Relaxed point defects in AlNbAs4Na4 (I222)

Each is one defect in a periodic cell, named by the atoms that it adds and removes. Nearby atoms may have rearranged, and its site needn't be the most stable one. Unless it was free, the lattice is the bulk crystal's, which may come from another functional.

One interstitial H atom (Al5As20HNa20Nb5, charge +1), loosely relaxed in HSE06:
51
Lattice="-3.3947 6.0718 -9.0596 -3.3947 -6.0718 -9.0596 -10.1841 6.0718 3.0199" pbc="T T T"
Na -9.313 1.71 -16.659
Nb -6.822 -0.024 -15.039
Na -14.632 4.108 -13.677
As -5.419 -1.391 -13.617
As -8.219 1.342 -13.602
As -11.694 4.76 -13.569
Na -11.236 1.827 -13.512
Nb -10.218 6.064 -12.067
Al -6.756 0.037 -12.045
Na -4.385 -1.775 -10.576
As -8.171 -1.362 -10.567
Na -9.188 1.731 -10.592
As -8.813 4.679 -10.578
As -11.612 7.437 -10.568
As -5.31 1.34 -10.53
As -12.181 1.37 -10.529
Na -12.542 4.293 -10.503
Na -5.808 4.289 -10.518
Na -14.561 7.864 -10.447
Nb -6.762 -0.016 -9.051
Al -10.204 6.06 -9.048
As -8.162 1.367 -7.568
Na -11.145 1.753 -7.57
Na -7.837 4.324 -7.597
Na -12.52 7.856 -7.577
Na -9.166 -1.724 -7.502
As -5.391 -1.42 -7.543
Na -4.454 1.764 -7.477
As -11.571 4.672 -7.51
As -4.801 4.73 -7.518
As -8.839 7.48 -7.531
Al -13.563 -0.004 -6.045
Al -6.797 -0.04 -6.03
Nb -10.192 6.078 -6.023
Na -4.395 -1.726 -4.551
Na -2.417 1.705 -4.561
Na -8.921 1.933 -4.602
H -10.892 0.527 -4.501
As -12.108 1.431 -4.519
As -5.404 1.351 -4.504
Na -12.581 4.404 -4.459
As -8.709 4.799 -4.521
As -11.679 7.352 -4.511
Na -5.772 4.284 -4.422
Al -10.186 6.073 -2.993
As -1.421 1.363 -1.473
Na -4.441 1.741 -1.461
Na -7.788 4.327 -1.536
As -11.592 4.708 -1.458
Nb -10.19 6.083 0.031
As -8.742 4.736 1.523

One interstitial H atom (Al5As20HNa20Nb5, atomic moments summing to 0.8 μB), loosely relaxed in HSE06:
51
Lattice="-3.3947 6.0718 -9.0596 -3.3947 -6.0718 -9.0596 -10.1841 6.0718 3.0199" pbc="T T T"
Na -9.271 1.686 -16.652
Nb -6.814 -0.008 -14.973
Na -14.681 4.134 -13.659
As -5.373 -1.392 -13.559
As -11.681 4.75 -13.555
As -8.235 1.374 -13.523
Na -11.201 1.812 -13.518
Nb -10.218 6.067 -12.06
Al -6.759 0.015 -12.036
Na -4.405 -1.776 -10.603
As -12.153 1.373 -10.571
Na -9.162 1.736 -10.592
As -8.798 4.692 -10.572
As -11.627 7.434 -10.568
As -8.17 -1.366 -10.526
As -5.337 1.336 -10.497
Na -12.575 4.294 -10.511
Na -5.768 4.295 -10.485
Na -14.603 7.856 -10.467
Al -10.2 6.069 -9.053
Nb -6.768 -0.021 -9.017
Na -11.18 1.744 -7.565
Na -7.785 4.327 -7.587
As -4.805 4.742 -7.554
Na -12.551 7.852 -7.581
Na -9.18 -1.722 -7.497
As -5.385 -1.422 -7.521
As -8.176 1.365 -7.541
Na -4.476 1.811 -7.474
As -11.577 4.682 -7.527
As -8.824 7.477 -7.538
Al -13.578 12.099 -6.052
Al -6.795 -0.04 -6.016
Nb -10.193 6.08 -6.041
As -12.131 1.418 -4.598
Na -2.401 1.741 -4.562
Na -8.972 1.92 -4.598
Na -4.397 -1.748 -4.544
H -10.879 0.505 -4.485
As -5.405 1.355 -4.492
Na -5.748 4.307 -4.454
Na -12.565 4.379 -4.466
As -8.717 4.791 -4.542
As -11.68 7.357 -4.532
Al -10.183 6.083 -3.013
As -1.388 1.355 -1.51
Na -4.405 1.744 -1.461
Na -7.778 4.325 -1.543
As -11.603 4.707 -1.503
Nb -10.177 6.077 -0.02
As -8.75 4.726 1.478

One interstitial H atom (Al5As20HNa20Nb5, charge -1), loosely relaxed in HSE06:
51
Lattice="-3.3947 6.0718 -9.0596 -3.3947 -6.0718 -9.0596 -10.1841 6.0718 3.0199" pbc="T T T"
Na -9.138 1.903 -16.589
Nb -6.737 -0.203 -15.325
Na -14.428 4.298 -13.719
As -8.138 1.204 -13.604
Na -11.073 1.657 -13.571
As -11.48 4.65 -13.578
As -5.334 -1.32 -13.451
Al -6.745 0.003 -12.021
Na -9.078 1.737 -10.699
Na -4.422 -1.655 -10.602
As -12.078 1.296 -10.62
Na -5.819 4.393 -10.601
As -8.784 4.73 -10.568
As -11.691 7.393 -10.604
As -8.136 -1.363 -10.462
As -5.437 1.469 -10.462
Na -12.6 4.261 -10.516
Na -14.741 7.777 -10.546
Al -10.207 6.12 -9.073
Nb -6.771 0.049 -8.977
As -5.172 5.042 -7.728
Na -11.241 1.76 -7.554
Na -7.958 4.235 -7.647
As -11.589 4.717 -7.554
Na -12.647 7.798 -7.624
Na -9.172 -1.716 -7.53
As -5.271 -1.263 -7.515
As -8.273 1.318 -7.479
Na -4.419 2.155 -7.487
As -8.792 7.483 -7.55
H -2.783 4.239 -6.719
Nb -10.198 6.107 -6.062
Al -6.731 0.047 -6.004
Na -4.465 -1.9 -4.594
As -12.13 1.284 -4.626
Na -9.172 1.76 -4.573
Na -2.349 1.859 -4.62
As -8.779 4.711 -4.595
As -11.631 7.429 -4.556
As -5.365 1.432 -4.468
Na -12.521 4.283 -4.495
Na -5.749 4.4 -4.455
Al -10.182 6.069 -3.065
Nb -6.783 0.022 -3.012
As -1.327 1.464 -1.661
Na -7.765 4.256 -1.582
As -11.605 4.7 -1.552
Na -4.321 1.753 -1.465
Al -0.053 0.011 -0.116
Nb -10.16 6.058 -0.079
As -8.811 4.662 1.449
